Relaxed surfaces of HgSnAs2 (I-42d)

Miller indices refer to the conventional cell with roughly a = 6.2 Å, c = 12.2 Å. A slab's termination, or an adsorbate's site, needn't be the most stable one. Unless it was free, the lattice is the bulk crystal's, which may come from another functional.

A (001) slab (24 As, 12 Hg and 12 Sn atoms), relaxed in r2SCAN+rVV10:
48
Lattice="6.1204 0 0 0 12.2407 0 0 0 32.2772" pbc="T T F"
As 4.023 2.26 7.054
As 2.079 3.849 7.053
Sn 6.112 9.167 8.489
Sn 6.113 3.052 8.618
Hg 3.702 0.41 8.784
Hg 2.402 5.699 8.779
As 1.43 1.374 10.077
As 4.691 4.754 10.064
As 1.451 7.687 10.144
As 4.678 10.669 10.141
Hg 3.064 3.068 11.312
Sn 0.014 6.118 11.732
Hg 3.072 9.169 11.671
Sn 6.11 12.236 11.735
As 4.497 1.557 13.08
As 1.618 4.557 13.082
As 4.614 7.663 13.192
As 1.535 10.7 13.181
Hg 0.026 3.021 14.519
Sn 3.067 6.098 14.635
Sn 3.06 0.021 14.655
Hg 6.108 9.22 14.732
As 1.503 1.53 16.139
As 4.591 4.529 16.087
As 1.57 7.65 16.139
As 4.591 10.772 16.19
Hg 6.108 6.081 17.545
Sn 3.06 3.039 17.622
Sn 3.067 9.203 17.642
Hg 0.026 0.039 17.759
As 1.535 4.601 19.096
As 4.614 7.638 19.085
As 4.497 1.503 19.197
As 1.618 10.744 19.195
Sn 6.11 3.065 20.542
Sn 0.014 9.182 20.546
Hg 3.072 6.132 20.606
Hg 3.064 12.232 20.965
As 4.678 4.632 22.136
As 1.451 7.614 22.134
As 1.43 1.686 22.201
As 4.691 10.547 22.213
Hg 3.702 2.65 23.493
Hg 2.402 9.602 23.498
Sn 6.113 0.009 23.659
Sn 6.112 6.134 23.788
As 4.023 0.8 25.223
As 2.079 11.452 25.224
